Relaxed surfaces of TeCs3IO3 (P3)

Miller indices refer to the conventional cell with roughly a = 6.5 Å, c = 7.7 Å. A slab's termination, or an adsorbate's site, needn't be the most stable one. Unless it was free, the lattice is the bulk crystal's, which may come from another functional.

A (01-11) slab (9 Cs, 3 I, 9 O and 3 Te atoms), relaxed in r2SCAN with the first 8 atoms held:
24
Lattice="6.7193 0 0 -3.3597 9.7612 0 0 0 28.6483" pbc="T T F"
Cs 0 2.053 12.862
O 3.075 2.554 12.893
Te 3.36 4.218 13.67
O 4.901 3.852 14.641
Cs 0 6.114 14.678
O 2.102 4.146 15.037
I 3.36 8.68 15.189
Cs 3.36 1.368 15.786
Cs 0.049 7.957 8.004
O 2.923 8.481 8.246
Te 0.029 0.486 8.598
O 1.803 0.278 9.125
Cs 3.494 2.466 10.055
O 5.907 0.716 10.245
I 0.007 5.329 10.69
Cs 3.383 7.655 11.166
O -0.16 6.074 17.517
Cs 3.28 5.595 17.585
Te -0.1 7.672 18.472
O 1.381 7.29 19.534
O -1.508 7.327 19.637
I 3.31 2.242 19.721
Cs -0.073 4.601 20.169
Cs 3.268 9.326 20.157

A (01-12) slab (12 Cs, 4 I, 12 O and 4 Te atoms), relaxed in r2SCAN with the first 10 atoms held:
32
Lattice="6.7193 0 0 0 14.0309 0 0 0 29.5063" pbc="T T F"
O 1.541 10.153 12.657
O 5.462 10.561 12.931
Cs 0 8.192 14.563
O 3.075 13.174 14.691
I 3.36 5.683 14.816
Cs 0 12.691 14.828
Te 3.36 0.971 14.869
Cs 0 3.094 15.188
O 4.901 0.949 15.907
O 2.102 1.357 16.182
Cs 6.656 2.119 7.941
Te 3.317 5.092 8.344
O 1.909 3.906 8.605
O 4.783 4 8.693
O 3.229 5.997 9.966
Cs 0.002 5.719 10.35
O 6.458 8.366 11.366
I 6.698 1.057 11.513
Cs 3.334 3.221 11.481
Te 0.007 10.196 11.611
Cs 3.462 8.105 11.951
Cs 3.359 12.37 12.068
O 6.502 4.149 17.75
I 0.165 10.317 17.791
Cs 3.343 13.137 18.027
Cs 3.188 3.757 18.14
Te 6.531 5.958 18.202
O 1.264 5.934 19.361
O 5.087 5.983 19.37
Cs 3.144 8.02 19.684
Cs 6.563 3.445 20.824
I 3.213 1.428 21.057

A (0001) slab (12 Cs, 4 I, 12 O and 4 Te atoms), relaxed in r2SCAN with the first 8 atoms held:
32
Lattice="6.7193 0 0 0 11.6382 0 0 0 32.0539" pbc="T T F"
Te 0 0 13.35
Te 3.36 5.819 13.35
Cs 0 3.879 14.272
Cs 3.36 9.699 14.272
I 3.36 1.94 16.027
I 0 7.759 16.027
Cs 0 0 17.638
Cs 3.36 5.819 17.638
I 0.034 7.733 8.391
Cs 3.391 6.317 9.75
Cs 0.044 11.193 9.878
Cs 3.353 2.086 12.169
Cs -0.001 7.582 12.2
O 6.307 1.575 12.453
O 2.013 4.886 12.472
O 4.834 5.129 12.456
O 3.206 7.461 12.489
O 5.559 10.469 12.484
O 1.583 11.203 12.467
Cs 3.424 2.164 19.845
Cs 6.709 7.569 19.923
O 1.755 11.283 20.123
O 6.372 1.536 20.199
O 1.931 4.97 20.27
O 4.773 5.192 20.321
O 5.809 10.377 20.343
O 3.143 7.518 20.413
Te 0.219 0.013 21.106
Te 3.274 5.843 21.218
Cs 3.51 9.964 22.028
Cs 6.647 3.694 22.204
I 3.278 2.024 23.484

A (11-20) slab (12 Cs, 4 I, 12 O and 4 Te atoms), relaxed in r2SCAN with the first 14 atoms held:
32
Lattice="7.837 0 0 0 11.6382 0 0 0 29.2576" pbc="T T F"
O 0.06 10.022 12.523
Te 0.933 0 12.807
Cs 5.22 0 12.807
I 3.609 3.879 12.807
Cs 7.513 3.879 12.807
Cs 1.854 7.759 12.807
O 0.06 0.562 14.348
O 0.06 6.873 14.909
O 0.06 4.203 15.882
Cs 1.854 1.94 16.167
Te 0.933 5.819 16.167
Cs 5.22 5.819 16.167
I 3.609 9.699 16.167
Cs 7.513 9.699 16.167
Te 0.577 5.897 9.026
O 2.294 5.318 9.417
Cs 1.826 2.405 9.568
Cs 7.556 9.891 9.615
O 7.418 4.456 9.658
I 3.604 10.09 9.76
Cs 4.868 6.2 10.034
O 0.195 7.146 10.358
O 0.078 1.036 11.515
O 0.059 6.398 17.708
O 1.316 0.948 18.801
O 7.557 10.186 19.118
I 3.573 4.378 19.201
Cs 4.28 0.399 19.292
Cs 7.555 3.663 19.266
Cs 1.584 7.924 19.496
Te 0.403 11.611 20.101
O 6.77 1.065 20.362
